Relaxed structures from a DFT study of H2O adsorbed on TiN(111), with a full layer of O in the places of the next N

They can include metastable forms and reference structures, such as a clean host or a free molecule. Learned potentials proposed many of the starting structures, and made any amorphous part.

A slab (H2N36O25Ti48), relaxed in r2SCAN+rVV10 with the first 48 atoms held:
111
Lattice="10.3475 0 0 -5.1737 8.9612 0 0 0 26" pbc="T T F"
O 1.725 0 5
O 6.898 0 5
O -0.862 1.494 5
O 4.311 1.494 5
O 1.725 2.987 5
O 6.898 2.987 5
O -0.862 4.481 5
O 4.311 4.481 5
O -3.449 5.974 5
O 1.725 5.974 5
O -0.862 7.468 5
O 4.311 7.468 5
Ti 3.449 0 5.95
Ti 8.623 0 5.95
Ti 0.862 1.494 5.95
Ti 6.036 1.494 5.95
Ti -1.725 2.987 5.95
Ti 3.449 2.987 5.95
Ti 0.862 4.481 5.95
Ti 6.036 4.481 5.95
Ti -1.725 5.974 5.95
Ti 3.449 5.974 5.95
Ti -4.311 7.468 5.95
Ti 0.862 7.468 5.95
N 0 0 7.17
N 5.174 0 7.17
N 2.587 1.494 7.17
N 7.761 1.494 7.17
N 0 2.987 7.17
N 5.174 2.987 7.17
N -2.587 4.481 7.17
N 2.587 4.481 7.17
N 0 5.974 7.17
N 5.174 5.974 7.17
N -2.587 7.468 7.17
N 2.587 7.468 7.17
Ti 1.725 0 8.389
Ti 6.898 0 8.389
Ti -0.862 1.494 8.389
Ti 4.311 1.494 8.389
Ti 1.725 2.987 8.389
Ti 6.898 2.987 8.389
Ti -0.862 4.481 8.389
Ti 4.311 4.481 8.389
Ti -3.449 5.974 8.389
Ti 1.725 5.974 8.389
Ti -0.862 7.468 8.389
Ti 4.311 7.468 8.389
N 3.446 -0.001 9.616
N 8.626 0 9.615
N 0.864 1.49 9.615
N 6.037 1.495 9.608
N -1.723 2.985 9.594
N 3.452 2.992 9.593
N 0.863 4.483 9.608
N 6.036 4.487 9.615
N -1.726 5.978 9.616
N 3.454 5.978 9.615
N -4.31 7.47 9.607
N 0.859 7.468 9.595
Ti 2.601 1.52 10.804
Ti 7.771 1.51 10.823
Ti -0.017 2.989 10.817
Ti 5.157 2.993 10.817
Ti -2.572 4.461 10.804
Ti 2.6 4.47 10.818
Ti 0.009 5.993 10.825
Ti -2.619 7.471 10.846
Ti 2.563 7.471 10.805
Ti -5.155 8.936 10.845
Ti 0.01 8.947 10.82
Ti 5.193 6.009 10.851
N -0.867 1.508 12.045
N 4.308 1.507 12.049
N 1.738 2.994 12.047
N 6.911 2.984 12.048
N 4.307 4.471 12.047
N 1.717 5.985 12.05
N -0.85 7.47 12.05
N -0.864 4.472 12.052
N -3.459 5.997 12.086
N 4.34 7.47 12.088
N -3.46 8.943 12.087
N 1.716 8.955 12.051
Ti 3.462 0.03 13.233
Ti 8.599 0.006 13.219
Ti 0.883 1.524 13.222
Ti 6.056 4.464 13.22
Ti -1.71 5.959 13.231
Ti 3.426 5.982 13.219
Ti 6.047 1.501 13.281
Ti 0.865 4.494 13.281
Ti -1.713 2.996 13.361
Ti 3.458 3 13.366
Ti 0.867 7.481 13.362
Ti -4.312 7.473 13.819
O 2.59 1.504 14.224
O 7.761 1.508 14.228
O -0.006 2.994 14.227
O 5.165 2.979 14.229
O 2.586 4.468 14.229
O 7.762 4.474 14.225
O 0.012 5.98 14.227
O 2.587 7.468 14.231
O 0.009 8.96 14.227
O -0.032 0.071 14.259
O 5.143 5.909 14.259
O -2.531 7.47 14.254
O 5.946 7.48 16.121
H 5.436 6.7 16.371
H 5.403 8.244 16.35

A slab (H2N36O25Ti48), relaxed in r2SCAN+rVV10 with the first 48 atoms held:
111
Lattice="10.3475 0 0 -5.1737 8.9612 0 0 0 26" pbc="T T F"
O 1.725 0 5
O 6.898 0 5
O -0.862 1.494 5
O 4.311 1.494 5
O 1.725 2.987 5
O 6.898 2.987 5
O -0.862 4.481 5
O 4.311 4.481 5
O -3.449 5.974 5
O 1.725 5.974 5
O -0.862 7.468 5
O 4.311 7.468 5
Ti 3.449 0 5.95
Ti 8.623 0 5.95
Ti 0.862 1.494 5.95
Ti 6.036 1.494 5.95
Ti -1.725 2.987 5.95
Ti 3.449 2.987 5.95
Ti 0.862 4.481 5.95
Ti 6.036 4.481 5.95
Ti -1.725 5.974 5.95
Ti 3.449 5.974 5.95
Ti -4.311 7.468 5.95
Ti 0.862 7.468 5.95
N 0 0 7.17
N 5.174 0 7.17
N 2.587 1.494 7.17
N 7.761 1.494 7.17
N 0 2.987 7.17
N 5.174 2.987 7.17
N -2.587 4.481 7.17
N 2.587 4.481 7.17
N 0 5.974 7.17
N 5.174 5.974 7.17
N -2.587 7.468 7.17
N 2.587 7.468 7.17
Ti 1.725 0 8.389
Ti 6.898 0 8.389
Ti -0.862 1.494 8.389
Ti 4.311 1.494 8.389
Ti 1.725 2.987 8.389
Ti 6.898 2.987 8.389
Ti -0.862 4.481 8.389
Ti 4.311 4.481 8.389
Ti -3.449 5.974 8.389
Ti 1.725 5.974 8.389
Ti -0.862 7.468 8.389
Ti 4.311 7.468 8.389
N 3.446 -0.001 9.616
N 8.626 0.001 9.615
N 0.864 1.49 9.615
N 6.036 1.495 9.608
N -1.723 2.985 9.594
N 3.452 2.992 9.593
N 0.863 4.483 9.608
N 6.036 4.487 9.615
N -1.726 5.978 9.616
N 3.454 5.978 9.615
N -4.31 7.47 9.607
N 0.859 7.468 9.595
Ti 2.602 1.52 10.804
Ti 7.771 1.51 10.823
Ti -0.018 2.99 10.816
Ti 5.157 2.994 10.817
Ti -2.572 4.461 10.804
Ti 2.6 4.47 10.818
Ti 0.009 5.993 10.826
Ti -2.619 7.472 10.847
Ti 2.563 7.471 10.805
Ti -5.155 8.936 10.845
Ti 0.01 8.947 10.821
Ti 5.193 6.009 10.852
N -0.867 1.508 12.045
N 4.308 1.507 12.049
N 1.738 2.994 12.047
N 6.911 2.984 12.048
N 4.306 4.471 12.047
N 1.717 5.985 12.05
N -0.85 7.47 12.05
N -0.864 4.472 12.052
N -3.459 5.997 12.086
N 4.34 7.471 12.088
N -3.46 8.943 12.087
N 1.716 8.955 12.051
Ti 3.462 0.029 13.232
Ti 8.599 0.006 13.22
Ti 0.883 1.524 13.222
Ti 6.056 4.464 13.219
Ti -1.71 5.96 13.231
Ti 3.426 5.982 13.218
Ti 6.047 1.501 13.281
Ti 0.865 4.494 13.281
Ti -1.714 2.997 13.361
Ti 3.459 3 13.367
Ti 0.866 7.481 13.362
Ti -4.312 7.473 13.822
O 2.59 1.504 14.224
O 7.761 1.508 14.228
O -0.006 2.994 14.227
O 5.165 2.979 14.229
O 2.586 4.468 14.229
O 7.761 4.474 14.225
O 0.012 5.98 14.227
O 2.587 7.468 14.231
O 0.009 8.96 14.227
O -0.032 0.072 14.259
O 5.143 5.909 14.26
O -2.532 7.47 14.255
O 5.946 7.478 16.121
H 5.437 6.697 16.371
H 5.405 8.241 16.36

A slab (H2N36O25Ti48), relaxed in r2SCAN+rVV10 with the first 48 atoms held:
111
Lattice="10.3475 0 0 -5.1737 8.9612 0 0 0 26" pbc="T T F"
O 1.725 0 5
O 6.898 0 5
O -0.862 1.494 5
O 4.311 1.494 5
O 1.725 2.987 5
O 6.898 2.987 5
O -0.862 4.481 5
O 4.311 4.481 5
O -3.449 5.974 5
O 1.725 5.974 5
O -0.862 7.468 5
O 4.311 7.468 5
Ti 3.449 0 5.95
Ti 8.623 0 5.95
Ti 0.862 1.494 5.95
Ti 6.036 1.494 5.95
Ti -1.725 2.987 5.95
Ti 3.449 2.987 5.95
Ti 0.862 4.481 5.95
Ti 6.036 4.481 5.95
Ti -1.725 5.974 5.95
Ti 3.449 5.974 5.95
Ti -4.311 7.468 5.95
Ti 0.862 7.468 5.95
N 0 0 7.17
N 5.174 0 7.17
N 2.587 1.494 7.17
N 7.761 1.494 7.17
N 0 2.987 7.17
N 5.174 2.987 7.17
N -2.587 4.481 7.17
N 2.587 4.481 7.17
N 0 5.974 7.17
N 5.174 5.974 7.17
N -2.587 7.468 7.17
N 2.587 7.468 7.17
Ti 1.725 0 8.389
Ti 6.898 0 8.389
Ti -0.862 1.494 8.389
Ti 4.311 1.494 8.389
Ti 1.725 2.987 8.389
Ti 6.898 2.987 8.389
Ti -0.862 4.481 8.389
Ti 4.311 4.481 8.389
Ti -3.449 5.974 8.389
Ti 1.725 5.974 8.389
Ti -0.862 7.468 8.389
Ti 4.311 7.468 8.389
N 3.446 0 9.616
N 8.626 0.001 9.616
N 0.863 1.491 9.616
N 6.038 1.496 9.608
N -1.722 2.985 9.595
N 3.452 2.992 9.593
N 0.863 4.482 9.608
N 6.037 4.487 9.615
N -1.726 5.977 9.615
N 3.454 5.978 9.615
N -4.311 7.47 9.607
N 0.859 7.468 9.595
Ti 2.602 1.519 10.804
Ti 7.772 1.511 10.826
Ti -0.018 2.989 10.821
Ti 5.157 2.993 10.818
Ti -2.572 4.462 10.806
Ti 2.601 4.469 10.817
Ti 0.009 5.992 10.824
Ti -2.619 7.471 10.845
Ti 2.563 7.471 10.804
Ti -5.155 8.935 10.847
Ti 0.011 8.947 10.816
Ti 5.194 6.008 10.852
N -0.867 1.506 12.05
N 4.311 1.509 12.047
N 1.738 2.991 12.049
N 6.911 2.985 12.05
N 4.305 4.471 12.047
N 1.715 5.983 12.048
N -0.847 7.471 12.045
N -0.864 4.47 12.051
N -3.462 6.001 12.088
N 4.336 7.47 12.086
N -3.46 8.943 12.087
N 1.718 8.955 12.052
Ti 3.464 0.033 13.222
Ti 8.603 0.005 13.231
Ti 0.881 1.519 13.232
Ti 6.055 4.465 13.218
Ti -1.708 5.956 13.22
Ti 3.425 5.983 13.219
Ti 6.046 1.503 13.281
Ti 0.862 4.494 13.281
Ti -1.715 2.997 13.361
Ti 3.455 3.002 13.367
Ti 0.865 7.482 13.361
Ti -4.307 7.47 13.822
O 2.594 1.501 14.224
O 7.759 1.507 14.227
O -0.006 2.994 14.227
O 5.163 2.98 14.229
O -2.587 4.481 14.231
O 2.584 4.469 14.229
O 0.012 5.982 14.228
O 2.581 7.465 14.225
O 0.008 8.96 14.227
O -0.025 0.049 14.255
O 5.132 5.915 14.259
O -2.51 7.477 14.259
O -4.264 7.392 16.122
H 5.667 6.556 16.365
H -3.334 7.313 16.366

A slab (H2N36O25Ti48), relaxed in r2SCAN+rVV10 with the first 48 atoms held:
111
Lattice="10.3475 0 0 -5.1737 8.9612 0 0 0 26" pbc="T T F"
O 1.725 0 5
O 6.898 0 5
O -0.862 1.494 5
O 4.311 1.494 5
O 1.725 2.987 5
O 6.898 2.987 5
O -0.862 4.481 5
O 4.311 4.481 5
O -3.449 5.974 5
O 1.725 5.974 5
O -0.862 7.468 5
O 4.311 7.468 5
Ti 3.449 0 5.95
Ti 8.623 0 5.95
Ti 0.862 1.494 5.95
Ti 6.036 1.494 5.95
Ti -1.725 2.987 5.95
Ti 3.449 2.987 5.95
Ti 0.862 4.481 5.95
Ti 6.036 4.481 5.95
Ti -1.725 5.974 5.95
Ti 3.449 5.974 5.95
Ti -4.311 7.468 5.95
Ti 0.862 7.468 5.95
N 0 0 7.17
N 5.174 0 7.17
N 2.587 1.494 7.17
N 7.761 1.494 7.17
N 0 2.987 7.17
N 5.174 2.987 7.17
N -2.587 4.481 7.17
N 2.587 4.481 7.17
N 0 5.974 7.17
N 5.174 5.974 7.17
N -2.587 7.468 7.17
N 2.587 7.468 7.17
Ti 1.725 0 8.389
Ti 6.898 0 8.389
Ti -0.862 1.494 8.389
Ti 4.311 1.494 8.389
Ti 1.725 2.987 8.389
Ti 6.898 2.987 8.389
Ti -0.862 4.481 8.389
Ti 4.311 4.481 8.389
Ti -3.449 5.974 8.389
Ti 1.725 5.974 8.389
Ti -0.862 7.468 8.389
Ti 4.311 7.468 8.389
N 3.446 0 9.615
N 8.627 0 9.616
N 0.864 1.491 9.615
N 6.037 1.495 9.608
N -1.722 2.984 9.594
N 3.452 2.993 9.594
N 0.864 4.483 9.608
N 6.036 4.486 9.615
N -1.725 5.977 9.615
N 3.454 5.978 9.616
N -4.311 7.47 9.607
N 0.86 7.468 9.596
Ti 2.602 1.52 10.803
Ti 7.772 1.51 10.824
Ti -0.017 2.99 10.817
Ti 5.157 2.993 10.818
Ti -2.572 4.461 10.802
Ti 2.601 4.47 10.82
Ti 0.009 5.992 10.824
Ti -2.617 7.471 10.842
Ti 2.564 7.471 10.807
Ti -5.154 8.937 10.844
Ti 0.01 8.948 10.819
Ti 5.194 6.007 10.851
N -0.868 1.507 12.046
N 4.308 1.508 12.048
N 1.739 2.994 12.047
N 6.911 2.985 12.048
N -0.864 4.471 12.05
N 4.306 4.472 12.049
N -0.848 7.47 12.046
N -3.459 5.996 12.082
N 1.719 5.984 12.051
N 4.341 7.47 12.093
N -3.46 8.943 12.083
N 1.718 8.955 12.052
Ti 3.46 0.029 13.223
Ti 8.599 0.007 13.233
Ti 0.881 1.525 13.222
Ti 6.054 4.463 13.222
Ti -1.712 5.96 13.222
Ti 3.427 5.981 13.233
Ti 6.045 1.499 13.279
Ti 0.864 4.495 13.28
Ti -1.715 2.998 13.358
Ti 3.457 2.998 13.364
Ti 0.863 7.48 13.36
Ti 6.024 7.474 13.799
O 2.588 1.498 14.229
O 7.76 1.51 14.227
O -0.005 2.995 14.226
O 5.165 2.978 14.228
O -2.586 4.48 14.229
O 2.584 4.467 14.229
O 0.009 5.98 14.227
O 2.581 7.468 14.225
O 0.005 8.96 14.227
O -0.025 0.07 14.252
O 5.151 5.915 14.252
O -2.529 7.469 14.252
O 5.966 7.495 16.107
H -3.808 6.794 16.44
H -3.983 8.323 16.401

A slab (H2N36O25Ti48), relaxed in r2SCAN+rVV10 with the first 48 atoms held:
111
Lattice="10.3475 0 0 -5.1737 8.9612 0 0 0 26" pbc="T T F"
O 1.725 0 5
O 6.898 0 5
O -0.862 1.494 5
O 4.311 1.494 5
O 1.725 2.987 5
O 6.898 2.987 5
O -0.862 4.481 5
O 4.311 4.481 5
O -3.449 5.974 5
O 1.725 5.974 5
O -0.862 7.468 5
O 4.311 7.468 5
Ti 3.449 0 5.95
Ti 8.623 0 5.95
Ti 0.862 1.494 5.95
Ti 6.036 1.494 5.95
Ti -1.725 2.987 5.95
Ti 3.449 2.987 5.95
Ti 0.862 4.481 5.95
Ti 6.036 4.481 5.95
Ti -1.725 5.974 5.95
Ti 3.449 5.974 5.95
Ti -4.311 7.468 5.95
Ti 0.862 7.468 5.95
N 0 0 7.17
N 5.174 0 7.17
N 2.587 1.494 7.17
N 7.761 1.494 7.17
N 0 2.987 7.17
N 5.174 2.987 7.17
N -2.587 4.481 7.17
N 2.587 4.481 7.17
N 0 5.974 7.17
N 5.174 5.974 7.17
N -2.587 7.468 7.17
N 2.587 7.468 7.17
Ti 1.725 0 8.389
Ti 6.898 0 8.389
Ti -0.862 1.494 8.389
Ti 4.311 1.494 8.389
Ti 1.725 2.987 8.389
Ti 6.898 2.987 8.389
Ti -0.862 4.481 8.389
Ti 4.311 4.481 8.389
Ti -3.449 5.974 8.389
Ti 1.725 5.974 8.389
Ti -0.862 7.468 8.389
Ti 4.311 7.468 8.389
N 3.452 0.005 9.593
N 0.863 1.496 9.608
N 6.036 1.5 9.615
N -1.726 2.991 9.616
N 3.454 2.991 9.615
N 0.859 4.481 9.595
N 6.037 4.483 9.607
N -1.728 5.973 9.616
N 3.453 5.975 9.615
N -4.31 7.465 9.615
N 0.863 7.469 9.608
N 3.451 8.959 9.594
Ti 5.156 0.006 10.817
Ti 10.33 0.002 10.816
Ti 2.6 1.482 10.818
Ti 7.775 1.474 10.804
Ti 0.009 3.006 10.825
Ti 2.563 4.484 10.805
Ti 7.728 4.484 10.847
Ti 5.192 5.949 10.845
Ti 0.01 5.96 10.82
Ti -2.572 7.494 10.804
Ti 2.598 7.485 10.823
Ti 5.193 3.022 10.852
N 1.738 0.007 12.047
N 4.306 1.484 12.047
N 1.717 2.997 12.05
N -0.849 4.483 12.05
N -0.865 7.481 12.049
N 4.307 7.482 12.045
N 1.737 8.958 12.048
N 9.483 1.484 12.052
N 6.888 3.009 12.086
N 4.34 4.483 12.088
N 1.716 5.968 12.051
N 6.888 5.956 12.087
Ti 6.056 1.477 13.22
Ti -1.711 2.972 13.231
Ti 3.426 2.995 13.218
Ti -1.712 6.003 13.232
Ti 3.426 5.98 13.22
Ti -4.29 7.498 13.222
Ti 0.865 1.506 13.281
Ti 0.873 7.475 13.281
Ti 3.458 0.013 13.367
Ti 8.634 0.009 13.362
Ti 0.866 4.493 13.362
Ti 6.036 4.486 13.822
O 10.342 0.007 14.227
O 2.586 1.481 14.23
O 7.762 1.488 14.225
O 0.012 2.993 14.227
O 2.587 4.481 14.231
O 0.009 5.973 14.227
O -2.584 7.478 14.224
O 2.588 7.482 14.228
O -0.009 8.953 14.229
O 5.143 2.922 14.26
O -2.531 4.483 14.254
O 5.142 6.045 14.26
O 5.949 4.485 16.122
H 5.426 3.711 16.364
H 5.42 5.255 16.364

A slab (H2N36O25Ti48), relaxed in rev-vdW-DF2 with the first 48 atoms held:
111
Lattice="10.362 0 0 -5.181 8.9737 0 0 0 26.0364" pbc="T T F"
O 1.727 0 5.007
O 6.908 0 5.007
O -0.863 1.496 5.007
O 4.317 1.496 5.007
O 1.727 2.991 5.007
O 6.908 2.991 5.007
O -0.863 4.487 5.007
O 4.317 4.487 5.007
O -3.454 5.982 5.007
O 1.727 5.982 5.007
O -0.863 7.479 5.007
O 4.317 7.479 5.007
Ti 3.454 0 5.958
Ti 8.635 0 5.958
Ti 0.863 1.496 5.958
Ti 6.045 1.496 5.958
Ti -1.727 2.991 5.958
Ti 3.454 2.991 5.958
Ti 0.863 4.487 5.958
Ti 6.045 4.487 5.958
Ti -1.727 5.982 5.958
Ti 3.454 5.982 5.958
Ti -4.317 7.479 5.958
Ti 0.863 7.479 5.958
N 0 0 7.18
N 5.181 0 7.18
N 2.591 1.496 7.18
N 7.772 1.496 7.18
N 0 2.991 7.18
N 5.181 2.991 7.18
N -2.591 4.487 7.18
N 2.591 4.487 7.18
N 0 5.982 7.18
N 5.181 5.982 7.18
N -2.591 7.479 7.18
N 2.591 7.479 7.18
Ti 1.727 0 8.401
Ti 6.908 0 8.401
Ti -0.863 1.496 8.401
Ti 4.317 1.496 8.401
Ti 1.727 2.991 8.401
Ti 6.908 2.991 8.401
Ti -0.863 4.487 8.401
Ti 4.317 4.487 8.401
Ti -3.454 5.982 8.401
Ti 1.727 5.982 8.401
Ti -0.863 7.479 8.401
Ti 4.317 7.479 8.401
N 3.451 -0.001 9.629
N 8.639 0.001 9.627
N 0.865 1.493 9.628
N 6.045 1.498 9.62
N -1.725 2.99 9.609
N 3.456 2.996 9.608
N 0.865 4.489 9.62
N 6.045 4.493 9.627
N -1.728 5.987 9.628
N 3.459 5.986 9.627
N -4.316 7.48 9.621
N 0.861 7.479 9.609
Ti 2.603 1.518 10.82
Ti 7.78 1.511 10.837
Ti -0.015 2.995 10.832
Ti 5.167 2.997 10.832
Ti -2.578 4.471 10.819
Ti 2.602 4.478 10.833
Ti 0.009 5.999 10.839
Ti 2.571 7.482 10.821
Ti 0.01 8.963 10.835
Ti 5.198 6.013 10.863
Ti -2.618 7.482 10.859
Ti -5.165 8.952 10.858
N -0.868 1.509 12.059
N 4.315 1.509 12.063
N 1.74 2.999 12.061
N 6.92 2.988 12.062
N -0.865 4.479 12.065
N 4.313 4.478 12.061
N -3.466 6.009 12.103
N 1.719 5.992 12.064
N -0.852 7.481 12.064
N 4.35 7.481 12.105
N -3.467 8.952 12.104
N 1.718 8.968 12.065
Ti 8.609 0.005 13.239
Ti 0.885 1.527 13.242
Ti 6.065 4.469 13.239
Ti 3.429 5.991 13.238
Ti 3.468 0.031 13.252
Ti 6.054 1.502 13.3
Ti 0.866 4.498 13.301
Ti -1.712 5.965 13.25
Ti -1.717 2.998 13.371
Ti 3.463 3.005 13.376
Ti 0.866 7.49 13.371
Ti -4.317 7.483 13.825
O 2.593 1.504 14.25
O -0.032 0.07 14.283
O 7.772 1.508 14.255
O -0.005 2.998 14.254
O 5.173 2.984 14.255
O 2.589 4.476 14.256
O 7.772 4.482 14.251
O 5.149 5.918 14.283
O 0.011 5.988 14.254
O -2.533 7.48 14.278
O 2.592 7.478 14.256
O 0.008 8.973 14.254
O 5.967 7.481 16.168
H 5.443 6.693 16.404
H 5.42 8.252 16.407

A slab (H2N36O25Ti48), relaxed in vdW-DF2 with the first 48 atoms held:
111
Lattice="10.6041 0 0 -5.3021 9.1834 0 0 0 26.6448" pbc="T T F"
O 1.768 0 5.124
O 7.069 0 5.124
O -0.883 1.531 5.124
O 4.418 1.531 5.124
O 1.768 3.061 5.124
O 7.069 3.061 5.124
O -0.883 4.592 5.124
O 4.418 4.592 5.124
O -3.535 6.122 5.124
O 1.768 6.122 5.124
O -0.883 7.653 5.124
O 4.418 7.653 5.124
Ti 3.534 0 6.098
Ti 8.837 0 6.098
Ti 0.883 1.531 6.098
Ti 6.186 1.531 6.098
Ti -1.768 3.061 6.098
Ti 3.534 3.061 6.098
Ti 0.883 4.592 6.098
Ti 6.186 4.592 6.098
Ti -1.768 6.122 6.098
Ti 3.534 6.122 6.098
Ti -4.418 7.653 6.098
Ti 0.883 7.653 6.098
N 0 0 7.348
N 5.302 0 7.348
N 2.651 1.531 7.348
N 7.953 1.531 7.348
N 0 3.061 7.348
N 5.302 3.061 7.348
N -2.651 4.592 7.348
N 2.651 4.592 7.348
N 0 6.122 7.348
N 5.302 6.122 7.348
N -2.651 7.653 7.348
N 2.651 7.653 7.348
Ti 1.768 0 8.597
Ti 7.069 0 8.597
Ti -0.883 1.531 8.597
Ti 4.418 1.531 8.597
Ti 1.768 3.061 8.597
Ti 7.069 3.061 8.597
Ti -0.883 4.592 8.597
Ti 4.418 4.592 8.597
Ti -3.535 6.122 8.597
Ti 1.768 6.122 8.597
Ti -0.883 7.653 8.597
Ti 4.418 7.653 8.597
N -1.76 3.052 9.826
N 3.541 3.073 9.825
N -4.417 7.654 9.838
N 0.871 7.654 9.826
N 8.841 0.001 9.851
N 0.883 1.527 9.852
N 6.186 1.531 9.858
N 0.883 4.594 9.857
N 6.186 4.596 9.852
N -1.769 6.126 9.852
N 3.538 6.125 9.852
N -1.77 9.181 9.854
Ti 7.984 1.544 11.098
Ti 2.681 1.581 11.061
Ti -0.023 3.04 11.091
Ti 5.278 3.085 11.092
Ti -2.624 4.545 11.06
Ti 2.682 4.582 11.092
Ti -0.006 6.157 11.103
Ti 2.597 7.653 11.059
Ti -0.008 9.152 11.096
Ti 5.339 6.186 11.154
Ti -2.718 7.656 11.153
Ti -5.266 9.127 11.15
N 1.796 0.049 12.309
N -0.886 1.54 12.349
N 4.413 1.544 12.35
N 1.782 3.066 12.347
N 7.083 3.06 12.349
N 4.416 4.587 12.35
N -3.506 6.077 12.308
N 1.76 6.135 12.35
N 4.366 7.655 12.306
N -0.888 4.58 12.354
N -0.877 7.655 12.356
N 1.758 9.173 12.353
Ti 3.496 0 13.523
Ti 0.906 1.504 13.513
Ti 6.208 4.626 13.513
Ti -1.805 6.135 13.524
Ti 3.556 6.159 13.511
Ti 3.559 9.157 13.512
Ti 6.198 1.539 13.614
Ti 0.887 4.606 13.614
Ti -1.76 3.08 13.787
Ti 3.536 3.058 13.791
Ti 0.896 7.666 13.791
O 2.656 1.544 14.585
O 7.956 1.552 14.568
O -0.013 3.071 14.569
O 5.285 3.051 14.571
O 2.652 4.572 14.571
O 7.955 4.583 14.587
O 0.021 6.133 14.568
O 2.647 7.653 14.593
O 0.018 9.179 14.57
O -0.005 0.02 14.717
O 5.298 6.108 14.714
O -2.641 7.655 14.74
Ti 6.178 7.656 15.159
O 5.621 7.634 17.257
H 5.102 6.843 17.49
H 5.089 8.407 17.515

A slab (H2N36O25Ti48), relaxed in RPBE with the first 48 atoms held:
111
Lattice="10.4686 0 0 -5.2343 9.066 0 0 0 26.3042" pbc="T T F"
O 1.745 0 5.058
O 6.979 0 5.058
O -0.872 1.512 5.058
O 4.361 1.512 5.058
O 1.745 3.022 5.058
O 6.979 3.022 5.058
O -0.872 4.533 5.058
O 4.361 4.533 5.058
O -3.489 6.044 5.058
O 1.745 6.044 5.058
O -0.872 7.555 5.058
O 4.361 7.555 5.058
Ti 3.489 0 6.02
Ti 8.724 0 6.02
Ti 0.872 1.512 6.02
Ti 6.107 1.512 6.02
Ti -1.745 3.022 6.02
Ti 3.489 3.022 6.02
Ti 0.872 4.533 6.02
Ti 6.107 4.533 6.02
Ti -1.745 6.044 6.02
Ti 3.489 6.044 6.02
Ti -4.361 7.555 6.02
Ti 0.872 7.555 6.02
N 0 0 7.254
N 5.234 0 7.254
N 2.617 1.512 7.254
N 7.852 1.512 7.254
N 0 3.022 7.254
N 5.234 3.022 7.254
N -2.617 4.533 7.254
N 2.617 4.533 7.254
N 0 6.044 7.254
N 5.234 6.044 7.254
N -2.617 7.555 7.254
N 2.617 7.555 7.254
Ti 1.745 0 8.487
Ti 6.979 0 8.487
Ti -0.872 1.512 8.487
Ti 4.361 1.512 8.487
Ti 1.745 3.022 8.487
Ti 6.979 3.022 8.487
Ti -0.872 4.533 8.487
Ti 4.361 4.533 8.487
Ti -3.489 6.044 8.487
Ti 1.745 6.044 8.487
Ti -0.872 7.555 8.487
Ti 4.361 7.555 8.487
N 3.487 0 9.729
N 8.727 0.001 9.727
N 0.874 1.509 9.728
N 6.107 1.513 9.723
N -1.742 3.019 9.704
N 3.493 3.028 9.703
N 0.874 4.535 9.723
N 6.107 4.539 9.727
N -1.746 6.047 9.728
N 3.494 6.048 9.727
N -4.361 7.557 9.717
N 0.868 7.556 9.704
Ti 2.636 1.544 10.934
Ti -0.023 3.021 10.946
Ti 5.212 3.031 10.946
Ti -2.599 4.508 10.933
Ti 2.636 4.519 10.947
Ti 2.587 7.558 10.934
Ti 0.01 9.046 10.948
Ti 7.868 1.532 10.952
Ti 0.01 6.07 10.954
Ti 5.258 6.085 10.983
Ti -2.656 7.559 10.977
Ti -5.212 9.034 10.976
N -0.878 1.527 12.187
N 4.358 1.528 12.189
N 1.761 3.029 12.187
N 6.994 3.021 12.188
N -0.876 4.522 12.192
N 4.356 4.523 12.189
N -3.496 6.062 12.218
N 1.736 6.058 12.189
N -0.858 7.558 12.19
N 4.385 7.559 12.22
N -3.497 9.054 12.219
N 1.735 9.057 12.191
Ti 3.497 0.029 13.365
Ti 8.704 0.003 13.356
Ti 0.894 1.535 13.358
Ti 6.118 1.52 13.417
Ti 0.875 4.547 13.417
Ti 6.127 4.524 13.356
Ti -1.735 6.031 13.365
Ti 3.471 6.056 13.355
Ti -1.733 3.031 13.56
Ti 3.499 3.036 13.566
Ti 0.875 7.569 13.562
Ti -4.361 7.561 14.082
O 2.625 1.528 14.397
O 7.853 1.531 14.4
O -0.011 3.031 14.399
O 5.22 3.013 14.402
O 2.617 4.516 14.402
O 7.857 4.521 14.399
O 0.017 6.055 14.399
O 2.607 7.556 14.404
O 0.013 9.061 14.399
O -0.028 0.064 14.456
O 5.207 5.988 14.457
O -2.564 7.558 14.45
O 6.022 7.562 16.497
H 5.497 6.783 16.75
H 5.48 8.329 16.747
